Relaxed structures from a DFT study of aniline adsorbed on amorphous Al2O3 with 7.2 OH per nm²

They can include metastable forms and reference structures, such as a clean host or a free molecule. Learned potentials proposed many of the starting structures, and made any amorphous part.

A slab (Al36C6H21NO61), relaxed in r2SCAN+rVV10 with the first 52 atoms held:
125
Lattice="10.3634 0 0 -0.0736 10.699 0 0 0 33" pbc="T T F"
H 0.559 4.656 5
H 9.607 0.713 5.199
H 5.632 10.403 5.731
O 0.467 5.129 5.829
O 9.748 10.666 5.761
H 9.216 6.821 6.071
O 5.081 10.394 6.52
H 5.85 3.325 6.611
H 1.074 0.032 6.696
O 8.667 6.339 6.703
O 9.895 2.857 6.856
O 7.309 9.059 6.923
O 7.394 1.112 7.008
O 5.21 2.731 7.013
O 2.407 3.369 7.13
Al 9.449 4.684 7.081
Al 1.776 5.05 7.104
O 2.843 6.349 7.106
Al 8.641 10.293 7.097
O 1.708 0.529 7.281
Al 1.059 2.227 7.485
Al 5.694 1.061 7.626
O 7.882 4.029 7.639
O 9.609 8.793 7.656
Al 5.698 9.097 7.78
Al 8.473 2.212 7.85
Al 8.071 7.673 7.858
O 3.776 9.044 8.201
Al 3.864 3.176 8.336
O 0.419 4.942 8.326
O 9.387 0.712 8.424
Al 3.141 7.388 8.432
O 4.031 1.361 8.509
O 6.329 7.542 8.528
Al 2.936 10.63 8.5
O 5.972 10.427 8.972
Al 6.879 4.149 9.114
O 0.801 2.328 9.245
O 5.134 4.168 9.174
Al 10.305 8.272 9.16
O 1.593 7.613 9.329
O 9.011 7.104 9.36
O 7.605 2.534 9.503
O 2.728 4.054 9.619
Al 0.226 0.58 9.739
O 4.096 6.629 9.674
Al 0.954 4.024 9.782
O 1.936 10.629 9.955
O 7.274 5.504 10.122
Al 5.875 6.843 10.183
O 9.971 9.604 10.252
Al 4.009 4.947 10.604
Al 5.899 10.124 10.645
Al 8.886 5.94 10.72
O 10.041 4.542 10.951
Al 8.035 1.819 11.084
Al 1.992 7.264 11.078
O 9.756 1.321 11.217
O 6.377 8.446 11.196
O 4.395 10.529 11.504
O 6.893 0.571 11.574
O 2.475 5.644 11.564
O 5.232 5.976 11.609
O 0.266 7.419 11.655
Al 2.558 10.392 11.685
O 4.527 3.557 11.756
Al 10.096 9.121 11.897
O 2.748 8.524 12.059
O 7.698 3.125 12.204
O 2.315 1.426 12.336
O 8.593 5.934 12.541
O 0.891 10.215 12.527
Al 0.413 1.196 12.716
Al 3.506 2.59 12.834
Al 6.04 3.328 12.761
Al 9.584 4.348 12.814
Al 7.064 8.473 12.878
Al 5.348 0.228 13.046
O 8.813 8.633 12.963
Al 2.254 5.339 13.3
Al 5.146 6.127 13.305
O 0.266 2.906 13.356
Al 9.956 7.006 13.429
O 5.088 1.909 13.492
O 0.534 5.478 13.523
H 1.196 3.253 13.657
O 2.627 3.732 13.807
O 6.618 9.974 13.776
O 9.44 0.884 13.948
O 6.04 4.698 13.87
O 3.499 6.542 13.874
O 6.467 7.153 13.859
Al 2.863 8.315 13.925
O 3.885 9.979 13.916
O 1.004 8.019 14.149
Al 7.597 5.62 14.341
O 8.651 4.135 14.41
Al 8.049 10.629 14.627
Al 9.17 2.49 14.865
H 3.894 10.072 14.883
O 8.936 6.806 14.951
H 0.828 8.341 15.04
O 7.615 1.534 15.321
H 8.671 7.679 15.314
O 3.046 8.568 15.694
O 8.458 9.416 15.816
H 6.944 1.79 15.96
H 4.318 5.222 16.021
O 10.091 2.491 16.33
N 6.934 5.661 16.339
H 2.916 7.821 16.277
H 6.407 6.531 16.399
H 0.342 3.212 16.464
H 9.026 9.697 16.535
C 4.822 4.448 16.589
H 3.074 3.227 16.74
C 6.181 4.555 16.863
H 7.796 5.794 16.859
C 4.122 3.323 16.999
C 6.836 3.554 17.571
C 4.767 2.312 17.704
H 7.904 3.62 17.755
H 4.218 1.433 18.02
C 6.12 2.437 17.998
H 6.635 1.659 18.55

A slab (Al36C6H21NO61), relaxed in r2SCAN+rVV10 with the first 52 atoms held:
125
Lattice="10.3634 0 0 -0.0736 10.699 0 0 0 33" pbc="T T F"
H 0.559 4.656 5
H 9.607 0.713 5.199
H 5.632 10.403 5.731
O 0.467 5.129 5.829
O 9.748 10.666 5.761
H 9.216 6.821 6.071
O 5.081 10.394 6.52
H 5.85 3.325 6.611
H 1.074 0.032 6.696
O 8.667 6.339 6.703
O 9.895 2.857 6.856
O 7.309 9.059 6.923
O 7.394 1.112 7.008
O 5.21 2.731 7.013
O 2.407 3.369 7.13
Al 9.449 4.684 7.081
Al 1.776 5.05 7.104
O 2.843 6.349 7.106
Al 8.641 10.293 7.097
O 1.708 0.529 7.281
Al 1.059 2.227 7.485
Al 5.694 1.061 7.626
O 7.882 4.029 7.639
O 9.609 8.793 7.656
Al 5.698 9.097 7.78
Al 8.473 2.212 7.85
Al 8.071 7.673 7.858
O 3.776 9.044 8.201
Al 3.864 3.176 8.336
O 0.419 4.942 8.326
O 9.387 0.712 8.424
Al 3.141 7.388 8.432
O 4.031 1.361 8.509
O 6.329 7.542 8.528
Al 2.936 10.63 8.5
O 5.972 10.427 8.972
Al 6.879 4.149 9.114
O 0.801 2.328 9.245
O 5.134 4.168 9.174
Al 10.305 8.272 9.16
O 1.593 7.613 9.329
O 9.011 7.104 9.36
O 7.605 2.534 9.503
O 2.728 4.054 9.619
Al 0.226 0.58 9.739
O 4.096 6.629 9.674
Al 0.954 4.024 9.782
O 1.936 10.629 9.955
O 7.274 5.504 10.122
Al 5.875 6.843 10.183
O 9.971 9.604 10.252
Al 4.009 4.947 10.604
Al 5.888 10.12 10.642
Al 8.888 5.932 10.726
O 10.062 4.551 10.961
Al 8.02 1.819 11.09
Al 1.998 7.277 11.074
O 9.736 1.311 11.209
O 6.37 8.447 11.197
O 4.386 10.543 11.499
O 6.872 0.566 11.583
O 2.478 5.65 11.559
O 5.233 5.977 11.612
O 0.286 7.436 11.664
Al 2.551 10.398 11.683
O 4.505 3.59 11.792
Al 10.103 9.14 11.901
O 2.763 8.528 12.062
O 7.655 3.117 12.197
O 2.305 1.443 12.307
O 8.618 5.937 12.543
O 0.9 10.238 12.521
Al 0.382 1.224 12.725
Al 3.519 2.55 12.794
Al 6.036 3.341 12.789
Al 9.641 4.348 12.849
Al 7.074 8.481 12.875
Al 5.367 0.231 13.032
O 8.82 8.629 12.954
Al 2.254 5.388 13.284
Al 5.161 6.139 13.31
O 0.199 2.887 13.389
Al 9.958 7.029 13.426
O 5.072 1.91 13.493
O 0.558 5.508 13.551
H 1.597 3.335 13.794
O 2.568 3.705 13.79
O 6.614 9.969 13.779
O 6.028 4.707 13.898
O 3.506 6.535 13.874
O 6.483 7.158 13.854
Al 2.871 8.335 13.927
O 3.887 9.996 13.909
O 9.455 0.811 13.965
O 1.016 8.045 14.153
Al 7.613 5.633 14.343
O 8.652 4.163 14.415
Al 8.028 10.643 14.65
Al 9.228 2.497 14.786
H 3.9 10.101 14.875
O 8.95 6.834 14.95
H 0.82 8.395 15.028
O 7.6 1.582 15.236
H 8.672 7.703 15.313
O 3.088 8.569 15.689
H 6.904 1.898 15.818
O 8.387 9.428 15.857
O 10.027 2.461 16.334
H 4.366 5.76 16.266
H 2.865 7.86 16.291
N 7.02 5.692 16.359
H 0.306 3.146 16.514
H 6.644 6.63 16.486
H 8.978 9.701 16.562
C 4.757 4.855 16.721
H 7.922 5.658 16.827
C 6.129 4.694 16.869
H 2.831 3.959 16.975
C 3.899 3.839 17.115
C 6.646 3.534 17.436
H 7.72 3.405 17.535
C 4.401 2.666 17.668
C 5.774 2.523 17.836
H 3.728 1.874 17.968
H 6.178 1.62 18.278

A slab (Al36C6H21NO61), relaxed in r2SCAN+rVV10 with the first 52 atoms held:
125
Lattice="10.3634 0 0 -0.0736 10.699 0 0 0 33" pbc="T T F"
H 0.559 4.656 5
H 9.607 0.713 5.199
H 5.632 10.403 5.731
O 0.467 5.129 5.829
O 9.748 10.666 5.761
H 9.216 6.821 6.071
O 5.081 10.394 6.52
H 5.85 3.325 6.611
H 1.074 0.032 6.696
O 8.667 6.339 6.703
O 9.895 2.857 6.856
O 7.309 9.059 6.923
O 7.394 1.112 7.008
O 5.21 2.731 7.013
O 2.407 3.369 7.13
Al 9.449 4.684 7.081
Al 1.776 5.05 7.104
O 2.843 6.349 7.106
Al 8.641 10.293 7.097
O 1.708 0.529 7.281
Al 1.059 2.227 7.485
Al 5.694 1.061 7.626
O 7.882 4.029 7.639
O 9.609 8.793 7.656
Al 5.698 9.097 7.78
Al 8.473 2.212 7.85
Al 8.071 7.673 7.858
O 3.776 9.044 8.201
Al 3.864 3.176 8.336
O 0.419 4.942 8.326
O 9.387 0.712 8.424
Al 3.141 7.388 8.432
O 4.031 1.361 8.509
O 6.329 7.542 8.528
Al 2.936 10.63 8.5
O 5.972 10.427 8.972
Al 6.879 4.149 9.114
O 0.801 2.328 9.245
O 5.134 4.168 9.174
Al 10.305 8.272 9.16
O 1.593 7.613 9.329
O 9.011 7.104 9.36
O 7.605 2.534 9.503
O 2.728 4.054 9.619
Al 0.226 0.58 9.739
O 4.096 6.629 9.674
Al 0.954 4.024 9.782
O 1.936 10.629 9.955
O 7.274 5.504 10.122
Al 5.875 6.843 10.183
O 9.971 9.604 10.252
Al 4.009 4.947 10.604
Al 5.908 10.125 10.642
Al 8.89 5.929 10.703
O 10.067 4.559 10.96
Al 8.012 1.818 11.09
Al 1.98 7.272 11.075
O 9.731 1.319 11.194
O 6.367 8.441 11.185
O 4.398 10.533 11.473
O 6.919 0.536 11.578
O 2.465 5.648 11.563
O 5.231 5.975 11.621
O 0.27 7.444 11.682
Al 2.562 10.392 11.724
O 4.488 3.609 11.813
Al 10.079 9.151 11.903
O 2.752 8.504 12.064
O 7.604 3.115 12.189
O 2.272 1.466 12.262
O 8.617 5.928 12.516
O 0.886 10.233 12.532
Al 0.37 1.221 12.699
Al 3.477 2.564 12.78
Al 6.005 3.326 12.817
Al 9.693 4.352 12.832
Al 7.044 8.508 12.864
O 8.793 8.626 12.957
Al 5.257 0.218 13.058
Al 2.244 5.406 13.291
Al 5.132 6.141 13.324
O 0.197 2.883 13.353
O 5.02 1.907 13.488
Al 9.938 7.054 13.452
O 0.546 5.53 13.559
H 1.583 3.343 13.81
O 2.547 3.72 13.79
O 6.486 7.144 13.806
O 6.516 9.967 13.784
O 3.598 10.147 13.789
O 9.398 0.818 13.916
O 6.032 4.716 13.935
O 3.488 6.551 13.89
Al 2.824 8.368 13.929
Al 7.644 5.627 14.104
O 0.976 8.055 14.192
O 8.656 4.164 14.378
H 3.219 10.666 14.549
Al 7.956 10.68 14.637
Al 9.221 2.491 14.738
O 8.845 6.772 14.947
H 0.847 8.252 15.127
O 7.576 1.637 15.218
H 8.528 7.618 15.326
O 3.054 8.561 15.691
O 8.319 9.451 15.818
H 6.93 1.896 15.887
N 2.498 0.739 15.977
H 1.631 1.284 16.013
O 10.25 2.344 16.15
H 3.105 7.748 16.194
H 2.288 10.472 16.267
H 2.84 3.337 16.397
C 3.585 1.338 16.628
H 8.882 9.699 16.552
C 3.657 2.728 16.764
H 10.304 3.079 16.761
H 4.521 10.172 16.957
C 4.648 0.549 17.083
C 4.771 3.314 17.343
H 4.816 4.394 17.436
C 5.747 1.147 17.684
C 5.825 2.533 17.813
H 6.558 0.522 18.045
H 6.685 2.994 18.283
